Relaxed structures: Fm-3m Ni(100) on Pnma CaH2(100)

4 cells of Ni(100) on 1 of CaH2(100), with [001] along [010]; the film is strained by +2.1% and −2.5% in the plane and +0.2% along its normal. The learned potential PET-MAD placed the film on the substrate, for up to three pairs of terminations. DFT then relaxed up to 6 Å on each side of the interface, with the rest of the substrate held and the rest of the film rigid, and the same atoms of each slab alone.

The interface (14 Ca, 28 H and 28 Ni atoms), relaxed in r2SCAN+rVV10:
70
Lattice="3.5428 0 0 0 6.7632 0 0 0 44.8" pbc="T T F"
H 2.66 5.528 6.646
H 2.657 2.774 6.882
Ca 0.887 4.23 7.487
Ca 2.657 0.72 7.825
H 0.886 6.343 8.375
H 0.888 2.196 8.973
H 2.656 4.599 9.32
H 2.656 0.487 10.053
Ca 0.884 5.99 10.581
Ca 2.656 2.64 10.667
H 0.885 3.857 11.274
H 0.886 1.189 11.933
H 2.657 5.575 12.249
H 2.657 2.894 12.936
Ca 0.886 4.141 13.501
Ca 2.657 0.759 13.624
H 0.886 6.276 14.188
H 0.886 2.193 14.875
H 2.657 4.57 15.192
H 2.657 0.487 15.878
Ca 0.886 6.004 16.443
Ca 2.657 2.622 16.566
H 0.886 3.869 17.131
H 0.886 1.189 17.817
H 2.657 5.575 18.134
H 2.657 2.894 18.821
Ca 0.886 4.141 19.385
Ca 2.657 0.759 19.508
H 0.886 6.276 20.073
H 0.886 2.193 20.759
H 2.657 4.57 21.076
H 2.66 0.475 21.773
Ca 0.889 5.99 22.317
Ca 2.659 2.621 22.419
H 0.888 3.853 22.951
H 0.895 1.11 23.751
H 2.657 5.564 24.048
H 2.667 2.874 24.603
Ca 0.895 4.091 25.23
Ca 2.676 0.774 25.373
H 0.985 2.236 26.647
H 0.758 6.021 26.558
Ni 1.751 3.289 27.747
Ni 3.47 5.035 27.706
Ni 1.684 6.68 27.748
Ni 3.53 1.645 27.787
Ni 1.75 1.615 29.482
Ni 3.501 3.345 29.463
Ni 1.721 4.996 29.455
Ni 3.471 6.697 29.476
Ni 3.502 1.631 31.203
Ni 1.729 3.321 31.204
Ni 3.495 5.008 31.207
Ni 1.719 6.695 31.205
Ni 1.726 1.628 32.943
Ni 3.497 3.318 32.943
Ni 1.726 5.009 32.943
Ni 3.497 6.7 32.943
Ni 3.497 1.628 34.681
Ni 1.726 3.318 34.681
Ni 3.497 5.009 34.681
Ni 1.726 6.7 34.681
Ni 1.726 1.628 36.419
Ni 3.497 3.318 36.419
Ni 1.726 5.009 36.419
Ni 3.497 6.7 36.419
Ni 3.497 1.628 38.157
Ni 1.726 3.318 38.157
Ni 3.497 5.009 38.157
Ni 1.726 6.7 38.157

The slab of Pnma CaH2(100) alone (14 Ca and 28 H atoms), relaxed in r2SCAN+rVV10:
42
Lattice="3.5428 0 0 0 6.7632 0 0 0 33.6" pbc="T T F"
H 2.66 5.528 6.942
H 2.657 2.774 7.177
Ca 0.887 4.23 7.782
Ca 2.657 0.72 8.12
H 0.886 6.343 8.67
H 0.888 2.196 9.268
H 2.656 4.599 9.615
H 2.656 0.487 10.348
Ca 0.884 5.99 10.876
Ca 2.656 2.64 10.962
H 0.885 3.857 11.569
H 0.886 1.189 12.228
H 2.657 5.575 12.544
H 2.657 2.894 13.231
Ca 0.886 4.141 13.796
Ca 2.657 0.759 13.919
H 0.886 6.276 14.483
H 0.886 2.193 15.17
H 2.657 4.57 15.487
H 2.657 0.487 16.174
Ca 0.886 6.004 16.738
Ca 2.657 2.622 16.861
H 0.886 3.869 17.426
H 0.886 1.189 18.112
H 2.657 5.575 18.429
H 2.657 2.894 19.116
Ca 0.886 4.141 19.68
Ca 2.657 0.759 19.803
H 0.886 6.276 20.368
H 0.886 2.193 21.055
H 2.657 4.57 21.372
H 2.657 0.486 22.048
Ca 0.885 6.029 22.627
Ca 2.657 2.619 22.721
H 0.885 3.876 23.259
H 0.886 1.223 24.001
H 2.657 5.586 24.341
H 2.657 2.958 24.95
Ca 0.886 4.097 25.473
Ca 2.657 0.841 25.815
H 0.885 6.15 26.418
H 0.886 2.136 26.647

The strained slab of Fm-3m Ni(100) alone (28 Ni atoms), relaxed in r2SCAN+rVV10:
28
Lattice="3.5428 0 0 0 6.7632 0 0 0 24" pbc="T T F"
Ni 3.498 1.629 6.827
Ni 1.727 3.319 6.827
Ni 3.498 5.01 6.827
Ni 1.727 6.701 6.827
Ni 1.726 1.629 8.505
Ni 3.498 3.319 8.505
Ni 1.726 5.01 8.505
Ni 3.498 6.701 8.505
Ni 3.498 1.629 10.26
Ni 1.727 3.319 10.26
Ni 3.498 5.01 10.26
Ni 1.727 6.701 10.26
Ni 1.726 1.629 12
Ni 3.498 3.319 12
Ni 1.726 5.01 12
Ni 3.498 6.701 12
Ni 3.498 1.629 13.738
Ni 1.726 3.319 13.738
Ni 3.498 5.01 13.738
Ni 1.726 6.701 13.738
Ni 1.726 1.629 15.476
Ni 3.498 3.319 15.476
Ni 1.726 5.01 15.476
Ni 3.498 6.701 15.476
Ni 3.498 1.629 17.215
Ni 1.726 3.319 17.215
Ni 3.498 5.01 17.215
Ni 1.726 6.701 17.215
